Relaxed point defects in Ga2S2Sb (P-3)

Each is one defect in a periodic cell, named by the atoms that it adds and removes. Nearby atoms may have rearranged, and its site needn't be the most stable one. Unless it was free, the lattice is the bulk crystal's, which may come from another functional.

One Ga vacancy (Ga71S72Sb36, charge -1), relaxed in r2SCAN+rVV10:
179
Lattice="10.7136 6.1855 0 0 12.371 0 0 0 34.8295" pbc="T T T"
Ga 1.772 3.171 1.17
Ga 5.377 3.155 1.159
Ga 3.57 6.211 1.214
Ga 7.137 6.185 1.224
Ga 10.646 6.17 1.176
Ga 1.734 9.224 1.202
Ga 5.414 9.229 1.177
Ga 8.951 9.258 1.216
Ga 7.211 12.352 1.169
Ga 10.704 12.38 1.23
Ga 8.911 15.456 1.219
S 1.948 11.435 1.768
S 5.188 11.442 1.753
S 3.574 14.246 1.759
S 0.038 2.054 2.267
S 8.904 5.14 2.331
S 1.79 5.196 2.328
S 5.337 5.166 2.321
S 7.174 8.24 2.341
S 3.589 8.272 2.277
S 8.938 11.303 2.327
S 7.126 14.42 2.263
S 10.676 14.432 2.357
Sb 2.334 8.231 5.848
Sb 9.491 8.238 5.841
Sb 5.931 10.324 5.757
Sb 2.329 12.371 5.775
Sb 5.905 14.454 5.845
Sb 2.388 4.106 5.86
Sb 5.952 6.198 5.868
Sb 9.502 12.405 5.86
Sb 9.503 16.482 5.886
Sb 1.169 2.04 7.443
Sb 4.739 8.299 7.427
Sb 8.283 10.323 7.421
Sb 4.712 12.349 7.394
Sb 4.755 4.137 7.498
Sb 1.173 6.158 7.477
Sb 8.326 6.186 7.496
Sb 1.196 10.322 7.462
Sb 8.274 14.436 7.494
S 0.002 4.122 11.16
S 3.553 4.121 11.187
S 1.798 7.23 11.183
S 5.367 7.199 11.178
S 8.94 7.232 11.185
S 3.573 10.308 11.16
S 7.127 10.307 11.184
S 1.797 13.385 11.184
S 5.37 13.415 11.174
S 8.942 13.384 11.184
S 7.145 16.495 11.159
S 10.697 16.492 11.183
Ga 7.161 14.438 12.248
Ga 0.019 2.068 12.255
Ga 5.357 5.136 12.252
Ga 1.771 5.164 12.254
Ga 8.916 5.164 12.253
Ga 0.005 8.245 12.261
Ga 7.142 8.245 12.259
Ga 3.591 8.253 12.252
Ga 1.785 11.32 12.253
Ga 8.929 11.32 12.255
Ga 5.345 11.351 12.251
Ga 3.577 14.427 12.259
Ga 0.016 2.067 14.694
Ga 5.358 5.14 14.691
Ga 1.775 5.162 14.693
Ga 8.92 5.161 14.692
Ga 0.005 8.246 14.696
Ga 7.143 8.244 14.694
Ga 3.588 8.251 14.692
Ga 1.786 11.325 14.692
Ga 5.349 11.348 14.69
Ga 8.93 11.324 14.693
Ga 3.577 14.429 14.694
Ga 7.157 14.436 14.689
S 0.002 4.122 15.787
S 3.563 4.123 15.768
S 1.797 7.223 15.773
S 5.363 7.204 15.774
S 8.937 7.223 15.771
S 3.574 10.308 15.782
S 7.134 10.309 15.77
S 1.794 13.391 15.772
S 5.368 13.408 15.773
S 8.934 13.392 15.77
S 7.145 16.493 15.781
S 10.706 16.495 15.772
S 3.572 2.063 19.044
S 0.002 8.25 19.044
S 7.144 8.248 19.039
S 0.013 2.063 19.056
S 5.351 5.147 19.055
S 1.785 5.168 19.052
S 8.926 5.166 19.056
S 3.583 8.249 19.058
S 1.779 11.334 19.054
S 8.923 11.333 19.057
S 5.354 11.353 19.053
S 7.155 14.432 19.053
Ga 0.005 4.128 20.132
Ga 3.558 4.12 20.135
Ga 7.144 4.125 20.13
Ga 1.789 7.232 20.136
Ga 5.372 7.209 20.133
Ga 8.932 7.233 20.133
Ga 3.573 10.315 20.132
Ga 7.129 10.303 20.132
Ga 1.798 13.394 20.136
Ga 5.361 13.418 20.134
Ga 8.941 13.395 20.134
Ga 10.703 16.491 20.136
Ga 0.005 4.127 22.567
Ga 3.554 4.118 22.574
Ga 7.143 4.125 22.564
Ga 1.789 7.236 22.575
Ga 5.374 7.207 22.571
Ga 8.931 7.237 22.571
Ga 3.572 10.316 22.566
Ga 7.126 10.302 22.57
Ga 1.801 13.392 22.574
Ga 5.361 13.422 22.573
Ga 8.944 13.393 22.571
Ga 10.699 16.489 22.576
S 0.019 2.065 23.642
S 5.348 5.14 23.641
S 1.779 5.173 23.649
S 8.918 5.174 23.64
S 3.593 8.251 23.639
S 1.777 11.326 23.648
S 8.919 11.325 23.638
S 5.35 11.359 23.642
S 7.163 14.435 23.642
S 3.572 2.063 23.666
S 0.001 8.248 23.667
S 7.144 8.249 23.666
Sb 5.948 6.214 27.337
Sb 2.365 8.222 27.303
Sb 9.514 12.366 27.316
Sb 5.924 14.417 27.337
Sb 9.553 16.494 27.318
Sb 2.384 4.058 27.392
Sb 9.556 8.231 27.392
Sb 5.955 10.323 27.363
Sb 2.41 12.386 27.414
Sb 1.173 6.168 28.946
Sb 8.33 14.444 28.916
Sb 4.796 4.133 28.958
Sb 8.331 6.151 28.96
Sb 4.726 8.266 28.951
Sb 1.215 10.278 28.951
Sb 8.347 10.317 28.965
Sb 4.796 12.368 29.029
Sb 1.196 2.039 29.062
S 3.559 4.102 32.522
S 1.807 7.202 32.487
S 5.356 7.17 32.476
S 8.92 7.255 32.479
S 0.015 10.317 32.536
S 7.107 10.315 32.531
S 10.679 10.321 32.463
S 8.956 13.417 32.475
S 7.184 16.497 32.452
S 3.566 10.494 33.035
S 1.958 13.303 33.029
S 5.191 13.31 33.018
Ga 1.731 3.142 33.612
Ga 5.41 3.145 33.599
Ga 0.007 6.187 33.588
Ga 3.575 6.16 33.594
Ga 7.156 6.177 33.583
Ga 10.652 6.203 33.619
Ga 1.763 9.215 33.643
Ga 5.371 9.198 33.62
Ga 8.907 9.299 33.593
Ga 7.206 12.388 33.611
Ga 8.946 15.47 33.592
Ga 3.573 12.366 34.809

One Sb vacancy (Ga72S72Sb35, charge +1), loosely relaxed in r2SCAN+rVV10:
179
Lattice="10.7136 6.1855 0 0 12.371 0 0 0 34.8295" pbc="T T T"
Ga 0.004 0.032 1.24
Ga 0 6.205 1.243
Ga 7.128 6.205 1.227
Ga 1.793 9.297 1.247
Ga 5.351 9.311 1.226
Ga 8.937 9.295 1.225
Ga 3.575 12.401 1.242
Ga 7.144 12.396 1.239
Ga 8.937 15.485 1.244
Ga 1.788 3.118 1.253
Ga 5.369 3.12 1.266
Ga 3.582 6.209 1.267
S 0.004 2.086 2.335
S 3.576 2.084 2.341
S 1.782 5.181 2.335
S 8.924 5.191 2.303
S 0.008 8.266 2.336
S 3.584 8.28 2.337
S 7.137 8.273 2.292
S 8.923 11.349 2.313
S 1.788 11.36 2.328
S 5.355 11.37 2.325
S 7.162 14.45 2.336
S 5.364 5.176 2.358
Sb 2.304 12.412 5.728
Sb 8.947 8.028 5.776
Sb 9.512 16.329 5.764
Sb 2.527 7.688 5.918
Sb 9.564 12.165 5.938
Sb 5.898 14.533 5.896
Sb 2.62 4.396 6.014
Sb 6.321 6.389 6.045
Sb 5.894 10.276 5.962
Sb 1.311 10.237 7.168
Sb 4.598 12.438 7.398
Sb 8.342 14.301 7.47
Sb 4.771 8.225 7.646
Sb 8.284 10.14 7.587
Sb 4.888 4.189 7.665
Sb 8.708 5.935 7.696
Sb 1.073 6.044 7.792
S 1.78 1.03 11.115
S 7.141 4.123 11.137
S 3.566 10.316 11.126
S 10.708 10.314 11.133
S 5.358 13.415 11.132
S 10.696 16.502 11.122
S 3.548 4.126 11.16
S 1.797 7.242 11.179
S 5.364 7.2 11.174
S 8.922 7.242 11.169
S 7.115 10.312 11.166
S 8.933 13.387 11.154
Ga 0.015 2.073 12.232
Ga 5.353 5.133 12.242
Ga 1.764 5.167 12.24
Ga 8.92 5.164 12.228
Ga 3.588 8.269 12.245
Ga 1.773 11.34 12.215
Ga 8.921 11.327 12.237
Ga 5.333 11.358 12.234
Ga 3.559 14.423 12.226
Ga 7.147 14.434 12.228
Ga 10.703 14.451 12.236
Ga 7.132 8.255 12.26
Ga 0.006 2.07 14.674
Ga 3.566 2.061 14.671
Ga 5.35 5.144 14.68
Ga 1.771 5.16 14.679
Ga 8.92 5.163 14.672
Ga 3.58 8.26 14.682
Ga 7.134 8.252 14.69
Ga 1.775 11.336 14.665
Ga 8.921 11.332 14.677
Ga 5.34 11.354 14.676
Ga 7.144 14.436 14.672
Ga 10.705 14.444 14.676
S 3.558 4.122 15.747
S 1.784 7.227 15.741
S 8.931 7.224 15.746
S 1.785 13.397 15.744
S 5.355 13.413 15.749
S 8.926 13.399 15.744
S 7.142 4.124 15.751
S 5.353 7.207 15.756
S 3.561 10.319 15.755
S 7.126 10.319 15.752
S 10.708 10.311 15.76
S 10.705 16.503 15.75
S 0.008 2.056 19.05
S 5.345 5.142 19.048
S 1.778 5.162 19.049
S 8.92 5.161 19.05
S 3.578 8.241 19.049
S 7.139 8.243 19.037
S 1.774 11.328 19.048
S 8.916 11.328 19.048
S 3.567 14.429 19.037
S 7.15 14.426 19.049
S 10.71 14.429 19.037
S 5.349 11.347 19.05
Ga 3.554 4.113 20.127
Ga 1.783 7.227 20.128
Ga 5.365 7.203 20.127
Ga 8.926 7.227 20.127
Ga 3.566 10.305 20.123
Ga 7.125 10.299 20.127
Ga 10.709 10.306 20.123
Ga 1.794 13.388 20.127
Ga 5.355 13.414 20.127
Ga 8.936 13.389 20.127
Ga 7.137 16.49 20.123
Ga 10.696 16.485 20.128
Ga 3.55 4.112 22.564
Ga 1.785 7.234 22.564
Ga 5.371 7.201 22.563
Ga 8.927 7.234 22.562
Ga 3.568 10.306 22.555
Ga 7.122 10.297 22.564
Ga 10.711 10.308 22.555
Ga 1.8 13.386 22.563
Ga 5.356 13.42 22.563
Ga 8.942 13.386 22.563
Ga 7.139 16.491 22.555
Ga 10.693 16.483 22.564
S 0.018 2.06 23.635
S 5.344 5.133 23.637
S 1.773 5.169 23.637
S 8.915 5.169 23.635
S 3.59 8.244 23.636
S 1.773 11.319 23.638
S 8.915 11.319 23.638
S 5.344 11.355 23.635
S 7.161 14.43 23.636
S 7.14 8.243 23.663
S 3.568 14.429 23.664
S 10.711 14.429 23.664
Sb 2.387 4.113 27.291
Sb 5.949 6.197 27.288
Sb 2.363 8.24 27.285
Sb 9.512 8.239 27.281
Sb 5.96 10.302 27.285
Sb 2.376 12.38 27.297
Sb 9.52 12.381 27.291
Sb 5.936 14.424 27.29
Sb 9.525 16.485 27.28
Sb 1.173 2.072 28.908
Sb 4.773 4.131 28.906
Sb 1.188 6.175 28.907
Sb 8.332 6.175 28.899
Sb 4.747 8.259 28.901
Sb 1.192 10.312 28.901
Sb 8.344 10.311 28.902
Sb 4.761 12.357 28.907
Sb 8.318 14.445 28.904
S 3.564 10.339 32.547
S 1.795 1.05 32.569
S 0.01 4.148 32.55
S 3.567 4.146 32.59
S 7.143 4.137 32.554
S 1.8 7.245 32.581
S 5.357 7.23 32.563
S 8.937 7.24 32.564
S 7.135 10.333 32.566
S 5.362 13.437 32.576
S 8.938 13.413 32.57
S 10.706 16.514 32.578
Ga 0.009 0.025 33.642
Ga 0.011 6.203 33.644
Ga 7.145 6.201 33.628
Ga 1.791 9.309 33.645
Ga 5.344 9.303 33.626
Ga 8.937 9.306 33.627
Ga 3.578 12.394 33.641
Ga 7.144 12.395 33.643
Ga 8.921 15.479 33.645
Ga 1.78 3.114 33.652
Ga 5.364 3.122 33.66
Ga 3.581 6.21 33.664

One Sb vacancy (Ga72S72Sb35, charge -1), relaxed in r2SCAN+rVV10:
179
Lattice="10.7136 6.1855 0 0 12.371 0 0 0 34.8295" pbc="T T T"
Ga 5.387 3.243 1.328
Ga 1.806 3.272 1.338
Ga 0.056 6.355 1.333
Ga 7.188 6.351 1.346
Ga 8.957 9.427 1.329
Ga 7.15 12.543 1.336
Ga 0.032 0.169 1.374
Ga 3.593 6.359 1.351
Ga 1.818 9.448 1.378
Ga 5.389 9.443 1.351
Ga 3.608 12.524 1.373
Ga 8.947 15.621 1.366
S 0.033 2.241 2.43
S 3.59 2.239 2.408
S 1.819 5.323 2.44
S 5.391 5.308 2.386
S 8.958 5.315 2.44
S 0.026 8.404 2.434
S 3.614 8.415 2.439
S 7.175 8.411 2.429
S 5.397 11.494 2.449
S 8.959 11.507 2.355
S 7.159 14.59 2.441
S 1.817 11.51 2.462
Sb 9.199 7.332 5.79
Sb 4.978 13.684 5.751
Sb 8.841 15.74 5.796
Sb 2.02 7.772 5.873
Sb 9.064 11.627 6.012
Sb 1.718 3.698 6.064
Sb 5.411 5.829 6.102
Sb 0.667 9.88 7.224
Sb 5.365 10.107 7.156
Sb 3.18 11.943 7.35
Sb 4.255 3.521 7.425
Sb 7.449 13.646 7.352
Sb 7.908 5.443 7.507
Sb 0.689 5.891 7.584
Sb 8.382 9.348 7.647
Sb 0.447 1.747 7.755
Sb 4.054 7.67 7.893
S 0.141 4.147 11.118
S 3.698 4.168 11.137
S 1.919 7.246 11.121
S 5.516 7.242 11.137
S 9.065 7.246 11.11
S 0.128 10.345 11.115
S 3.7 10.325 11.093
S 7.276 10.34 11.111
S 1.933 13.427 11.126
S 5.485 13.432 11.089
S 9.072 13.426 11.096
S 7.274 16.517 11.118
Ga 0.138 2.086 12.189
Ga 1.91 5.19 12.208
Ga 5.498 5.18 12.206
Ga 0.132 8.28 12.187
Ga 3.708 8.276 12.187
Ga 7.293 8.282 12.205
Ga 1.926 11.358 12.189
Ga 5.481 11.37 12.165
Ga 9.065 11.369 12.184
Ga 7.279 14.447 12.169
Ga 3.715 14.465 12.191
Ga 9.06 17.559 12.193
Ga 0.131 2.088 14.627
Ga 1.914 5.184 14.641
Ga 5.493 5.18 14.64
Ga 0.129 8.281 14.625
Ga 3.707 8.275 14.625
Ga 7.283 8.283 14.638
Ga 1.918 11.366 14.625
Ga 5.481 11.371 14.61
Ga 9.063 11.374 14.622
Ga 3.709 14.464 14.628
Ga 7.277 14.451 14.613
Ga 9.056 17.555 14.629
S 0.125 4.149 15.716
S 3.703 4.151 15.721
S 5.493 7.246 15.715
S 9.063 7.242 15.722
S 1.916 7.251 15.713
S 0.13 10.341 15.713
S 3.704 10.337 15.71
S 7.27 10.351 15.706
S 1.922 13.43 15.707
S 5.492 13.427 15.707
S 9.061 13.432 15.712
S 7.277 16.508 15.711
S 1.818 5.174 18.949
S 5.388 5.165 18.949
S 8.961 5.174 18.949
S 0.032 8.262 18.942
S 7.175 8.262 18.942
S 1.816 11.35 18.949
S 5.389 11.36 18.949
S 8.958 11.35 18.95
S 3.603 14.447 18.942
S 0.038 2.075 18.951
S 3.609 8.26 18.951
S 7.18 14.446 18.951
Ga 0.035 4.139 20.022
Ga 3.6 4.134 20.024
Ga 1.818 7.238 20.025
Ga 5.396 7.226 20.025
Ga 8.96 7.237 20.024
Ga 0.029 10.32 20.025
Ga 3.606 10.324 20.022
Ga 7.17 10.321 20.025
Ga 1.825 13.411 20.025
Ga 5.389 13.423 20.025
Ga 8.967 13.411 20.025
Ga 7.178 16.509 20.022
Ga 0.032 4.139 22.46
Ga 3.591 4.133 22.466
Ga 1.815 7.243 22.465
Ga 5.396 7.223 22.465
Ga 8.957 7.242 22.465
Ga 0.02 10.318 22.466
Ga 3.603 10.325 22.46
Ga 7.162 10.319 22.467
Ga 1.824 13.408 22.465
Ga 5.386 13.428 22.466
Ga 8.967 13.409 22.465
Ga 7.174 16.51 22.46
S 0.041 2.076 23.541
S 1.809 5.181 23.543
S 5.38 5.157 23.542
S 8.951 5.181 23.543
S 3.613 8.262 23.541
S 1.809 11.342 23.543
S 8.951 11.342 23.543
S 5.38 11.366 23.544
S 7.184 14.447 23.542
S 0.028 8.261 23.561
S 7.17 8.261 23.561
S 3.598 14.447 23.561
Sb 2.383 4.112 27.295
Sb 5.948 6.194 27.299
Sb 2.36 8.236 27.284
Sb 9.51 8.235 27.285
Sb 5.955 10.3 27.295
Sb 2.374 12.375 27.303
Sb 9.517 12.378 27.305
Sb 5.936 14.419 27.284
Sb 9.522 16.486 27.291
Sb 1.172 2.069 28.913
Sb 4.771 4.12 28.905
Sb 1.19 6.173 28.917
Sb 8.332 6.175 28.916
Sb 4.739 8.255 28.909
Sb 1.192 10.303 28.909
Sb 8.339 10.302 28.912
Sb 4.759 12.359 28.915
Sb 8.311 14.442 28.912
S 0.025 4.288 32.63
S 7.177 4.281 32.646
S 1.826 7.404 32.648
S 8.977 7.375 32.644
S 5.377 13.564 32.638
S 1.827 1.182 32.683
S 3.591 4.294 32.659
S 5.399 7.367 32.666
S 0.022 10.472 32.687
S 3.599 10.467 32.658
S 7.163 10.471 32.653
S 8.965 13.557 32.671
Ga 1.804 3.263 33.736
Ga 5.385 3.25 33.726
Ga 0.052 6.345 33.73
Ga 7.193 6.341 33.738
Ga 3.596 6.356 33.745
Ga 5.386 9.435 33.744
Ga 8.958 9.436 33.725
Ga 7.159 12.537 33.734
Ga 0.032 0.164 33.767
Ga 1.817 9.448 33.766
Ga 3.614 12.52 33.76
Ga 8.949 15.62 33.759

One S vacancy (Ga72S71Sb36, charge -2), loosely relaxed in r2SCAN+rVV10:
179
Lattice="10.7136 6.1855 0 0 12.371 0 0 0 34.8295" pbc="T T T"
Ga 10.704 12.201 1.122
Ga 1.859 3.073 1.242
Ga 3.544 6.148 1.21
Ga 7.15 6.188 1.211
Ga 10.711 6.201 1.202
Ga 1.765 9.226 1.156
Ga 5.361 9.248 1.223
Ga 8.884 9.253 1.229
Ga 7.17 12.322 1.204
Ga 3.558 12.375 1.226
Ga 5.361 15.426 1.23
Ga 8.946 15.42 1.15
S 10.709 14.328 2.199
S 0.017 2.051 2.313
S 5.364 5.129 2.278
S 3.56 8.231 2.276
S 1.766 11.289 2.261
S 5.345 11.324 2.28
S 7.176 14.407 2.273
S 8.934 17.491 2.258
S 1.806 5.14 2.371
S 7.105 8.202 2.373
S 8.893 11.296 2.377
S 3.625 14.386 2.398
Sb 2.4 4.102 5.916
Sb 5.952 6.185 5.909
Sb 2.368 8.242 5.893
Sb 9.512 8.249 5.902
Sb 5.973 10.305 5.898
Sb 2.385 12.381 5.898
Sb 9.53 12.4 5.916
Sb 5.956 14.436 5.907
Sb 9.541 16.48 5.906
Sb 1.179 2.056 7.525
Sb 4.784 4.132 7.526
Sb 1.205 6.173 7.534
Sb 8.334 6.182 7.525
Sb 4.761 8.259 7.516
Sb 1.216 10.322 7.525
Sb 8.35 10.323 7.531
Sb 4.762 12.361 7.51
Sb 8.325 14.454 7.545
S 3.55 4.128 11.217
S 7.142 4.128 11.193
S 1.794 7.236 11.217
S 5.364 7.203 11.215
S 8.936 7.237 11.217
S 3.57 10.314 11.193
S 7.122 10.313 11.216
S 10.712 10.313 11.193
S 1.794 13.389 11.217
S 5.365 13.422 11.215
S 8.936 13.388 11.218
S 10.693 16.499 11.215
Ga 0.013 2.074 12.288
Ga 3.569 2.066 12.293
Ga 5.352 5.141 12.288
Ga 1.768 5.169 12.288
Ga 8.912 5.17 12.288
Ga 3.585 8.26 12.288
Ga 7.138 8.252 12.293
Ga 1.781 11.326 12.288
Ga 8.924 11.325 12.289
Ga 5.34 11.355 12.288
Ga 7.156 14.445 12.287
Ga 10.71 14.438 12.293
Ga 0.009 2.076 14.726
Ga 3.566 2.069 14.729
Ga 5.349 5.145 14.726
Ga 1.768 5.171 14.726
Ga 8.912 5.172 14.725
Ga 3.582 8.261 14.726
Ga 7.135 8.255 14.729
Ga 1.777 11.331 14.726
Ga 8.92 11.33 14.727
Ga 5.34 11.357 14.725
Ga 7.152 14.446 14.725
Ga 10.708 14.441 14.73
S 3.556 4.131 15.806
S 7.14 4.13 15.816
S 1.79 7.232 15.803
S 5.357 7.21 15.805
S 8.932 7.232 15.803
S 3.568 10.316 15.816
S 7.127 10.317 15.806
S 10.711 10.315 15.818
S 1.787 13.397 15.804
S 5.361 13.417 15.804
S 8.929 13.396 15.804
S 10.699 16.503 15.806
S 0.012 2.062 19.017
S 3.572 2.062 19.007
S 5.351 5.147 19.018
S 1.783 5.167 19.018
S 8.925 5.166 19.018
S 0.001 8.249 19.006
S 3.584 8.248 19.017
S 7.144 8.248 19.007
S 1.78 11.333 19.019
S 8.922 11.333 19.018
S 5.354 11.352 19.017
S 7.155 14.433 19.018
Ga 0.003 4.125 20.094
Ga 3.561 4.118 20.097
Ga 7.145 4.124 20.095
Ga 1.791 7.232 20.096
Ga 5.371 7.207 20.097
Ga 8.934 7.231 20.097
Ga 3.575 10.31 20.094
Ga 7.132 10.304 20.097
Ga 1.799 13.393 20.097
Ga 5.362 13.417 20.097
Ga 8.943 13.393 20.097
Ga 10.703 16.49 20.097
Ga 0.001 4.125 22.53
Ga 3.557 4.116 22.535
Ga 7.144 4.125 22.531
Ga 1.789 7.236 22.534
Ga 5.373 7.206 22.535
Ga 8.932 7.234 22.536
Ga 3.574 10.311 22.531
Ga 7.128 10.303 22.536
Ga 1.802 13.392 22.535
Ga 5.361 13.42 22.535
Ga 8.945 13.392 22.535
Ga 10.699 16.489 22.536
S 0.02 2.064 23.606
S 3.572 2.062 23.629
S 5.347 5.14 23.608
S 1.777 5.174 23.604
S 8.92 5.172 23.608
S 0.001 8.249 23.629
S 3.59 8.249 23.606
S 7.143 8.248 23.629
S 1.777 11.326 23.607
S 8.919 11.326 23.607
S 5.349 11.358 23.608
S 7.162 14.434 23.606
Sb 2.396 4.11 27.278
Sb 5.962 6.214 27.312
Sb 2.37 8.231 27.321
Sb 9.501 8.237 27.307
Sb 5.965 10.312 27.341
Sb 2.388 12.382 27.316
Sb 9.526 12.398 27.323
Sb 5.96 14.419 27.327
Sb 9.534 16.497 27.331
Sb 1.172 2.085 28.924
Sb 4.773 4.133 28.918
Sb 1.203 6.155 28.916
Sb 4.748 8.261 28.949
Sb 8.366 10.319 28.949
Sb 8.33 6.188 28.951
Sb 1.211 10.308 28.951
Sb 4.761 12.376 28.952
Sb 8.334 14.451 28.971
S 3.657 4.151 32.521
S 7.193 4.158 32.546
S 7.013 10.338 32.494
S 10.697 16.539 32.529
S 1.759 1.189 32.589
S 1.703 7.095 32.569
S 5.359 7.233 32.555
S 8.967 7.415 32.576
S 3.503 10.334 32.557
S 9.008 13.277 32.564
S 5.352 13.439 32.558
Ga 5.383 3.127 33.624
Ga 1.721 3.397 33.618
Ga 3.54 6.194 33.598
Ga 7.2 6.268 33.602
Ga 10.707 6.275 33.602
Ga 1.725 9.195 33.558
Ga 5.316 9.299 33.616
Ga 8.972 9.615 33.601
Ga 10.69 11.521 33.573
Ga 3.519 12.447 33.615
Ga 7.166 12.376 33.588
Ga 8.962 15.375 33.551

One S vacancy (Ga72S71Sb36, charge -1, atomic moments summing to 0.6 μB), loosely relaxed in r2SCAN+rVV10:
179
Lattice="10.7136 6.1855 0 0 12.371 0 0 0 34.8295" pbc="T T T"
Ga 1.811 3.106 1.225
Ga 3.555 6.158 1.206
Ga 7.152 6.187 1.184
Ga 10.708 6.189 1.189
Ga 1.773 9.233 1.162
Ga 5.361 9.266 1.196
Ga 8.915 9.29 1.219
Ga 7.158 12.337 1.207
Ga 10.699 12.252 1.16
Ga 3.551 12.368 1.191
Ga 5.358 15.44 1.2
Ga 8.938 15.428 1.159
S 10.709 14.361 2.22
S 0.01 2.05 2.293
S 5.37 5.136 2.263
S 3.573 8.238 2.263
S 7.127 8.224 2.306
S 1.768 11.298 2.25
S 5.334 11.335 2.267
S 3.592 14.406 2.317
S 7.159 14.419 2.265
S 8.928 17.499 2.25
S 1.801 5.159 2.355
S 8.895 11.32 2.369
Sb 2.399 4.097 5.92
Sb 5.958 6.189 5.913
Sb 2.371 8.234 5.892
Sb 9.513 8.243 5.91
Sb 5.972 10.298 5.892
Sb 2.387 12.38 5.902
Sb 9.531 12.396 5.927
Sb 5.953 14.427 5.922
Sb 9.535 16.486 5.917
Sb 1.187 2.06 7.528
Sb 4.78 4.13 7.535
Sb 1.205 6.172 7.524
Sb 8.338 6.184 7.528
Sb 4.757 8.263 7.513
Sb 1.216 10.312 7.521
Sb 8.349 10.321 7.529
Sb 4.769 12.355 7.506
Sb 8.332 14.455 7.55
S 0.004 4.123 11.18
S 3.556 4.123 11.206
S 1.799 7.232 11.204
S 5.369 7.2 11.203
S 8.941 7.232 11.205
S 3.575 10.309 11.18
S 7.128 10.309 11.206
S 1.799 13.385 11.206
S 5.37 13.417 11.202
S 8.942 13.384 11.206
S 7.147 16.495 11.18
S 10.699 16.494 11.205
Ga 0.02 2.069 12.276
Ga 5.359 5.137 12.274
Ga 1.774 5.165 12.276
Ga 8.918 5.164 12.276
Ga 0.005 8.246 12.281
Ga 7.146 8.246 12.281
Ga 3.591 8.255 12.274
Ga 1.788 11.322 12.276
Ga 8.931 11.321 12.276
Ga 5.346 11.35 12.275
Ga 3.576 14.432 12.281
Ga 7.162 14.44 12.274
Ga 0.018 2.067 14.714
Ga 5.359 5.139 14.712
Ga 1.777 5.163 14.714
Ga 8.921 5.163 14.713
Ga 0.005 8.246 14.716
Ga 7.146 8.246 14.716
Ga 3.59 8.252 14.713
Ga 1.788 11.325 14.714
Ga 5.35 11.349 14.713
Ga 8.931 11.324 14.715
Ga 3.577 14.432 14.716
Ga 7.16 14.438 14.712
S 0.004 4.123 15.804
S 3.564 4.125 15.79
S 1.798 7.225 15.791
S 5.365 7.204 15.791
S 8.939 7.225 15.79
S 3.576 10.309 15.802
S 7.135 10.31 15.791
S 1.795 13.391 15.79
S 5.369 13.41 15.791
S 8.936 13.391 15.79
S 7.147 16.494 15.802
S 10.707 16.496 15.791
S 0.006 2.063 19.04
S 3.568 2.065 19.029
S 5.345 5.15 19.039
S 1.778 5.168 19.039
S 8.919 5.168 19.041
S 3.578 8.25 19.039
S 7.139 8.25 19.03
S 1.775 11.335 19.04
S 8.916 11.335 19.039
S 5.349 11.354 19.039
S 7.149 14.435 19.042
S 10.709 14.437 19.028
Ga 3.554 4.122 20.118
Ga 7.137 4.128 20.117
Ga 1.783 7.234 20.115
Ga 5.363 7.211 20.117
Ga 8.926 7.233 20.119
Ga 3.567 10.314 20.115
Ga 7.125 10.307 20.118
Ga 10.708 10.314 20.113
Ga 1.792 13.397 20.117
Ga 5.355 13.419 20.118
Ga 8.935 13.397 20.118
Ga 10.696 16.493 20.118
Ga 10.708 10.314 22.548
Ga 3.553 4.119 22.556
Ga 7.138 4.128 22.552
Ga 1.783 7.237 22.553
Ga 5.367 7.209 22.555
Ga 8.926 7.235 22.557
Ga 3.568 10.314 22.55
Ga 7.123 10.305 22.556
Ga 1.796 13.395 22.555
Ga 5.355 13.421 22.557
Ga 8.939 13.395 22.556
Ga 10.694 16.491 22.556
S 0.015 2.066 23.625
S 3.567 2.064 23.65
S 5.343 5.143 23.629
S 1.772 5.174 23.623
S 8.916 5.172 23.63
S 7.138 8.25 23.65
S 3.585 8.25 23.625
S 1.773 11.328 23.628
S 8.915 11.328 23.628
S 5.345 11.358 23.629
S 7.157 14.436 23.627
S 10.71 14.436 23.65
Sb 2.396 4.1 27.28
Sb 5.958 6.207 27.331
Sb 2.373 8.232 27.324
Sb 9.501 8.23 27.31
Sb 2.392 12.372 27.332
Sb 9.519 12.397 27.336
Sb 5.964 14.416 27.347
Sb 5.967 10.31 27.356
Sb 9.526 16.491 27.355
Sb 1.174 2.086 28.917
Sb 4.763 4.135 28.922
Sb 1.205 6.147 28.91
Sb 8.374 10.314 28.946
Sb 8.327 6.189 28.961
Sb 4.748 8.261 28.95
Sb 1.218 10.307 28.953
Sb 4.761 12.372 28.966
Sb 8.334 14.447 28.984
S 3.594 4.142 32.515
S 7.181 4.147 32.518
S 5.355 7.224 32.539
S 3.514 10.315 32.521
S 7.078 10.328 32.503
S 5.358 13.429 32.54
S 10.695 16.519 32.509
S 1.749 1.167 32.574
S 1.69 7.084 32.58
S 8.979 7.403 32.567
S 9.002 13.279 32.569
Ga 5.361 3.126 33.598
Ga 1.658 3.353 33.6
Ga 3.549 6.183 33.599
Ga 10.707 6.24 33.592
Ga 7.196 6.252 33.581
Ga 1.73 9.205 33.563
Ga 5.33 9.298 33.594
Ga 9.04 9.582 33.594
Ga 10.679 11.72 33.574
Ga 3.527 12.426 33.588
Ga 7.152 12.369 33.595
Ga 8.956 15.392 33.559
